Relaxed structures from a DFT study of BF3 adsorbed on bare Ru(0001)

They can include metastable forms and reference structures, such as a clean host or a free molecule. Learned potentials proposed many of the starting structures, and made any amorphous part.

A slab (BF3Ru64), relaxed in r2SCAN+rVV10 with the first 32 atoms held:
68
Lattice="10.788 0 0 -5.394 9.3427 0 0 0 23" pbc="T T F"
Ru 0 1.557 5
Ru 2.697 1.557 5
Ru 5.394 1.557 5
Ru 8.091 1.557 5
Ru -1.349 3.893 5
Ru 1.349 3.893 5
Ru 4.045 3.893 5
Ru 6.743 3.893 5
Ru -2.697 6.229 5
Ru 0 6.229 5
Ru 2.697 6.229 5
Ru 5.394 6.229 5
Ru -4.045 8.564 5
Ru -1.349 8.564 5
Ru 1.349 8.564 5
Ru 4.045 8.564 5
Ru 1.349 0.779 7.126
Ru 4.045 0.779 7.126
Ru 6.743 0.779 7.126
Ru 9.44 0.779 7.126
Ru 0 3.114 7.126
Ru 2.697 3.114 7.126
Ru 5.394 3.114 7.126
Ru 8.091 3.114 7.126
Ru -1.349 5.45 7.126
Ru 1.349 5.45 7.126
Ru 4.045 5.45 7.126
Ru 6.743 5.45 7.126
Ru -2.697 7.786 7.126
Ru 0 7.786 7.126
Ru 2.697 7.786 7.126
Ru 5.394 7.786 7.126
Ru 0.009 1.552 9.244
Ru 5.404 1.552 9.244
Ru 8.101 1.551 9.248
Ru -1.338 3.888 9.248
Ru 1.359 3.886 9.246
Ru 4.055 3.886 9.247
Ru 6.752 3.888 9.247
Ru -2.687 6.223 9.244
Ru 0.009 6.224 9.246
Ru 2.707 6.223 9.246
Ru 5.404 6.224 9.246
Ru 1.357 8.559 9.247
Ru 4.056 8.559 9.246
Ru 2.707 1.551 9.252
Ru -4.035 8.559 9.252
Ru -1.339 8.559 9.252
Ru 1.35 0.778 11.303
Ru 4.054 0.778 11.303
Ru 6.749 0.775 11.296
Ru 9.442 0.775 11.296
Ru 0.004 3.114 11.295
Ru 2.702 3.117 11.296
Ru 5.399 3.114 11.296
Ru 8.096 3.112 11.296
Ru -1.342 5.446 11.295
Ru 1.353 5.447 11.296
Ru 4.051 5.447 11.296
Ru 6.746 5.446 11.295
Ru -2.692 7.779 11.303
Ru 0.009 7.78 11.296
Ru 2.702 7.784 11.296
Ru 5.395 7.78 11.296
B 2.698 0.004 14.283
F 1.558 0.664 14.328
F 3.84 0.662 14.331
F -2.698 8.03 14.342

A slab (BF3Ru64), relaxed in rev-vdW-DF2 with the first 32 atoms held:
68
Lattice="10.8452 0 0 -5.4226 9.3922 0 0 0 23.1219" pbc="T T F"
Ru 0 1.565 5.027
Ru 2.711 1.565 5.027
Ru 5.423 1.565 5.027
Ru 8.134 1.565 5.027
Ru -1.356 3.914 5.027
Ru 1.356 3.914 5.027
Ru 4.066 3.914 5.027
Ru 6.779 3.914 5.027
Ru -2.711 6.262 5.027
Ru 0 6.262 5.027
Ru 2.711 6.262 5.027
Ru 5.423 6.262 5.027
Ru -4.066 8.609 5.027
Ru -1.356 8.609 5.027
Ru 1.356 8.609 5.027
Ru 4.066 8.609 5.027
Ru 1.356 0.783 7.164
Ru 4.066 0.783 7.164
Ru 6.779 0.783 7.164
Ru 9.49 0.783 7.164
Ru 0 3.131 7.164
Ru 2.711 3.131 7.164
Ru 5.423 3.131 7.164
Ru 8.134 3.131 7.164
Ru -1.356 5.479 7.164
Ru 1.356 5.479 7.164
Ru 4.066 5.479 7.164
Ru 6.779 5.479 7.164
Ru -2.711 7.827 7.164
Ru 0 7.827 7.164
Ru 2.711 7.827 7.164
Ru 5.423 7.827 7.164
Ru 0.007 1.559 9.297
Ru 2.719 1.559 9.297
Ru 5.428 1.56 9.295
Ru 8.145 1.56 9.296
Ru -1.346 3.911 9.297
Ru 1.363 3.909 9.29
Ru 4.073 3.91 9.296
Ru 6.785 3.912 9.295
Ru -2.706 6.259 9.297
Ru 0.008 6.257 9.291
Ru 2.719 6.258 9.29
Ru 5.432 6.259 9.296
Ru -4.06 8.605 9.308
Ru -1.351 8.606 9.297
Ru 1.363 8.603 9.297
Ru 4.076 8.607 9.296
Ru 1.358 0.811 11.386
Ru 4.093 0.795 11.352
Ru 6.781 0.776 11.355
Ru 9.472 0.793 11.351
Ru 0.002 3.133 11.351
Ru 2.717 3.133 11.352
Ru 5.422 3.131 11.355
Ru 8.141 3.132 11.355
Ru -1.35 5.474 11.351
Ru 1.359 5.477 11.356
Ru 4.068 5.473 11.352
Ru 6.781 5.45 11.352
Ru -2.684 7.811 11.385
Ru 0.007 7.825 11.351
Ru 2.71 7.825 11.351
Ru 5.4 7.811 11.386
B -4.066 8.609 13.532
F 1.358 0.553 13.858
F -2.906 7.94 13.852
F 5.622 7.939 13.858

A slab (BF3Ru64), relaxed in vdW-DF2 with the first 32 atoms held:
68
Lattice="11.1785 0 0 -5.5893 9.6809 0 0 0 23.8326" pbc="T T F"
Ru 0 1.613 5.181
Ru 2.795 1.613 5.181
Ru 5.589 1.613 5.181
Ru 8.384 1.613 5.181
Ru -1.398 4.034 5.181
Ru 1.398 4.034 5.181
Ru 4.191 4.034 5.181
Ru 6.987 4.034 5.181
Ru -2.795 6.455 5.181
Ru 0 6.455 5.181
Ru 2.795 6.455 5.181
Ru 5.589 6.455 5.181
Ru -4.191 8.874 5.181
Ru -1.398 8.874 5.181
Ru 1.398 8.874 5.181
Ru 4.191 8.874 5.181
Ru 1.398 0.807 7.384
Ru 4.191 0.807 7.384
Ru 6.987 0.807 7.384
Ru 9.782 0.807 7.384
Ru 0 3.227 7.384
Ru 2.795 3.227 7.384
Ru 5.589 3.227 7.384
Ru 8.384 3.227 7.384
Ru -1.398 5.647 7.384
Ru 1.398 5.647 7.384
Ru 4.191 5.647 7.384
Ru 6.987 5.647 7.384
Ru -2.795 8.068 7.384
Ru 0 8.068 7.384
Ru 2.795 8.068 7.384
Ru 5.589 8.068 7.384
Ru 0.006 1.61 9.579
Ru 2.802 1.61 9.58
Ru 5.596 1.61 9.581
Ru 8.39 1.61 9.581
Ru -1.391 4.03 9.581
Ru 1.404 4.03 9.58
Ru 4.198 4.03 9.581
Ru 6.993 4.03 9.581
Ru 5.596 6.45 9.579
Ru -2.788 6.45 9.579
Ru 0.006 6.45 9.58
Ru 2.801 6.451 9.58
Ru -4.186 8.871 9.584
Ru -1.391 8.871 9.579
Ru 1.404 8.87 9.581
Ru 4.198 8.871 9.579
Ru 1.4 0.807 11.706
Ru 4.195 0.806 11.705
Ru 6.989 0.805 11.705
Ru 9.783 0.806 11.705
Ru 0.003 3.225 11.705
Ru 2.797 3.225 11.705
Ru 5.592 3.226 11.705
Ru 8.387 3.226 11.705
Ru -1.395 5.646 11.705
Ru 1.4 5.646 11.705
Ru 4.195 5.646 11.705
Ru 6.989 5.645 11.705
Ru -2.79 8.065 11.705
Ru 0.002 8.066 11.705
Ru 2.797 8.066 11.705
Ru 5.59 8.065 11.705
F 1.41 0.514 15.246
F -3.047 8.186 15.243
F 5.826 8.21 15.242
B -4.193 8.864 15.229
